Relaxed structures: In0.3125Al0.6875As/GaAs0.6875Sb0.3125 on InP(110)

Each layer is strained to the substrate's lattice, and an alloy is one quasirandom cell.

A superlattice of the two layers (Al22As54Ga32In10Sb10), relaxed in r2SCAN:
128
Lattice="8.3226 0 0 0 11.77 0 0 0 32.503" pbc="T T T"
In 4.18 0.025 0.969
As 2.085 4.418 1.05
Al 8.307 5.813 1.034
As 2.08 10.217 0.98
As 6.239 4.386 1.05
As 6.232 10.138 1.121
In 8.295 11.738 1.084
Al 4.177 5.75 1.15
As 0.003 1.626 3.108
Al 2.094 2.961 3.057
Al 6.232 2.954 3.093
As 4.27 7.209 3.115
As 8.221 7.24 3.063
In 2.104 8.7 3.102
Al 6.222 8.702 3.103
As 4.162 1.531 3.154
As 2.082 4.52 4.972
As 6.24 4.413 5.113
Al 4.188 5.832 5.132
Al 8.294 5.841 5.09
As 6.138 10.155 5.095
Al 4.194 11.724 5.089
In 8.289 11.703 5.112
As 2.184 10.272 5.206
As 4.275 1.464 7.031
As 8.213 1.551 7.145
In 2.099 2.963 7.09
Al 6.227 2.968 7.117
As 0.002 7.301 7.107
As 4.156 7.28 7.143
Al 2.096 8.715 7.118
Al 6.224 8.695 7.102
As 6.227 4.391 9.148
Al 8.292 5.836 9.145
As 6.24 10.074 9.138
As 2.077 10.181 9.076
As 2.087 4.493 9.233
Al 4.185 5.828 9.156
In 4.193 11.726 9.178
In 8.286 11.723 9.193
As 0 1.636 11.214
Al 2.094 2.985 11.192
Al 6.229 2.982 11.212
As 4.273 7.204 11.185
As 8.209 7.228 11.192
In 2.094 8.689 11.214
Al 6.224 8.697 11.152
As 4.163 1.55 11.299
As 2.081 4.51 13.116
As 6.136 10.187 13.105
Al 4.184 5.828 13.216
Al 8.299 5.833 13.22
Al 4.19 11.744 13.232
In 8.286 11.731 13.239
As 6.241 4.391 13.263
As 2.179 10.298 13.292
Al 6.223 8.7 15.074
As 4.251 1.414 15.248
In 2.099 2.949 15.223
As 4.139 7.324 15.19
As 0.019 7.353 15.191
Al 2.099 8.801 15.235
As 8.237 1.503 15.343
Al 6.226 2.929 15.274
As 6.234 4.46 17.224
Ga 4.172 5.884 17.212
Ga 8.31 5.894 17.234
As 2.083 10.313 17.219
Sb 6.248 10.275 17.196
Ga 0.075 0.034 17.288
Ga 4.098 0.033 17.294
As 2.085 4.529 17.322
As 0.017 1.6 19.192
As 4.146 1.589 19.247
Ga 6.244 2.998 19.229
As 4.149 7.323 19.192
Ga 6.235 8.666 19.241
Ga 2.086 8.762 19.162
Ga 2.078 3.014 19.275
As 0.011 7.321 19.256
Ga -0.001 0.143 21.141
Ga 4.148 5.834 21.155
Sb 6.241 10.349 21.246
Sb 2.079 10.355 21.248
Ga 4.158 0.198 21.295
As 2.088 4.454 21.281
As 6.237 4.454 21.257
Ga 0.019 5.878 21.287
Sb 0.012 1.583 23.314
As 4.142 1.601 23.342
Ga 2.162 3.089 23.339
Ga 6.155 3.067 23.333
As 0.026 7.321 23.341
Sb 4.153 7.34 23.309
Ga 6.354 8.776 23.329
Ga 1.99 8.859 23.401
Ga 4.082 0.101 25.349
Ga 0.095 0.04 25.433
As 2.085 4.464 25.394
As 6.239 4.462 25.376
Ga 4.163 5.821 25.439
Ga 0.001 5.872 25.37
As 2.085 10.339 25.381
Sb 6.248 10.333 25.416
As 0.019 1.591 27.33
Ga 2.094 8.77 27.309
As 4.144 1.584 27.352
Ga 2.074 3.002 27.392
Ga 6.25 2.977 27.356
As 0.017 7.335 27.378
As 4.141 7.329 27.365
Ga 6.226 8.676 27.439
Ga 8.321 0.123 29.266
Ga 4.15 5.851 29.318
Ga 4.16 0.186 29.393
As 2.083 4.478 29.391
As 6.234 4.483 29.354
Ga 0.007 5.896 29.409
Sb 2.079 10.338 29.412
Sb 6.243 10.332 29.482
Sb 8.315 1.633 31.375
As 4.166 1.657 31.376
Ga 2.162 3.106 31.448
Ga 6.157 3.113 31.421
Sb 4.165 7.293 31.511
As 8.319 7.272 31.508
Ga 1.982 8.766 31.526
Ga 6.342 8.772 31.598
